Computed properties of HfSnMgN (Cmcm)

This crystal was built from HfTiZnN (Cmcm; itself a constructed crystal) by replacing Ti by Sn, then replacing Zn by Mg.

The geometry is from r2SCAN+rVV10 (our DFT code, 500 eV cutoff) under symmetry constraints. Values from rVV10 (our DFT code) follow a separate relaxation.

Computing times, on virtual CPUs of a shared AMD EPYC server
Method | k-points | One run
r2SCAN+rVV10 (our DFT code) | 11×9×11 | 87 s on 2 CPUs
r2SCAN+rVV10 (VASP) | 11×9×11 | not given
rVV10 (our DFT code) | 11×9×11 | 91 s on 1 CPU
MS-B86bl (VASP) | 11×9×11 | not given
r2SCAN+rVV10 (our DFT code, second run) | 11×9×11 | 44 s on 2 CPUs
HSE06 (our DFT code) | 9×7×9 | 58 s on 16 CPUs
HISS (our DFT code) | 9×7×9 | 52 s on 16 CPUs
One run is the wall time to compute the 8-atom cell from scratch, at fixed geometry with those k-points, plus any analysis of its bands, orbitals and charges, which differs between methods.

A machine-learned potential finds that this structure, once disturbed, distorts and gains at least 427 meV per atom. The density of states is a broadened average over interpolated bands, and can be 20% or more from the value at the Fermi level itself.

data_HfSnMgN
_symmetry_space_group_name_H-M 'Cmcm'
_symmetry_Int_Tables_number 63
_cell_length_a 3.277
_cell_length_b 21.527
_cell_length_c 4.701
_cell_angle_alpha 90
_cell_angle_beta 90
_cell_angle_gamma 90
loop_
_atom_site_label
_atom_site_fract_x
_atom_site_fract_y
_atom_site_fract_z
N1 0 0.3464 0.25
Sn1 0 0.6894 0.25
Mg1 0 0.5351 0.25
Hf1 0 0.1004 0.75

At 0 K, rVV10 finds it unstable, with imaginary vibration at the zone centre (down to 229i cm⁻¹).

Method | Formation energy (eV/atom) | Volume per atom (Å³) | Density of states at E_F (states/eV per atom) | Highest phonon at Γ (cm⁻¹)
r2SCAN+rVV10 | −0.164 | 20.73 | 0.35 | n/a
rVV10 | −0.161 | 21.45 | 0.34 | 548

It has no band gap in r2SCAN+rVV10, and the states at the Fermi level are mainly Hf d and Sn p. It has none in HSE06 or HISS either.